Relaxed crystal structures

Ni5Cu2 (Immm), relaxed in r2SCAN:
{"group": "Immm", "cell": {"a": 2.482, "b": 17.39, "c": 3.489}, "sites": [["Ni", "2a", 0, 0, 0], ["Cu", "4g", 0, 0.1425, 0], ["Ni", "4g", 0, 0.2846, 0], ["Ni", "4g", 0, 0.4302, 0]]}

Ni4Si3 (Immm), relaxed in r2SCAN:
{"group": "Immm", "cell": {"a": 2.824, "b": 3.233, "c": 16.878}, "sites": [["Si", "2a", 0, 0, 0], ["Ni", "4i", 0, 0, 0.4298], ["Ni", "4i", 0, 0, 0.1542], ["Si", "4i", 0, 0, 0.2939]]}

Mn2Ni3Sn2 (P-4m2), relaxed in r2SCAN:
{"group": "P-4m2", "cell": {"a": 4.195, "c": 5.989}, "sites": [["Ni", "1a", 0, 0, 0], ["Ni", "1b", 0.5, 0.5, 0], ["Ni", "1c", 0.5, 0.5, 0.5], ["Mn", "2g", 0, 0.5, 0.2537], ["Sn", "2g", 0, 0.5, 0.7361]]}

Ni4ZnSb2 (R3m), relaxed in r2SCAN:
{"group": "R3m", "cell": {"a": 4.144, "c": 20.085}, "sites": [["Sb", "3a", 0, 0, 0], ["Zn", "3a", 0, 0, 0.2338], ["Ni", "3a", 0, 0, 0.358], ["Sb", "3a", 0, 0, 0.4806], ["Ni", "3a", 0, 0, 0.6106], ["Ni", "3a", 0, 0, 0.7425], ["Ni", "3a", 0, 0, 0.8696]]}

Mn2Co2NiSb2 (P-4m2), relaxed in r2SCAN:
{"group": "P-4m2", "cell": {"a": 4.201, "c": 5.935}, "sites": [["Co", "1a", 0, 0, 0], ["Co", "1b", 0.5, 0.5, 0], ["Ni", "1c", 0.5, 0.5, 0.5], ["Mn", "2g", 0, 0.5, 0.2488], ["Sb", "2g", 0, 0.5, 0.7385]]}

Ni5Cu2 (C2/m), relaxed in r2SCAN:
{"group": "C2/m", "cell": {"a": 8.221, "b": 2.473, "c": 7.441, "beta": 95.59}, "sites": [["Ni", "2a", 0, 0, 0], ["Ni", "4i", 0.2865, 0, 0.1406], ["Ni", "4i", 0.5728, 0, 0.2772], ["Cu", "4i", 0.8589, 0, 0.429]]}
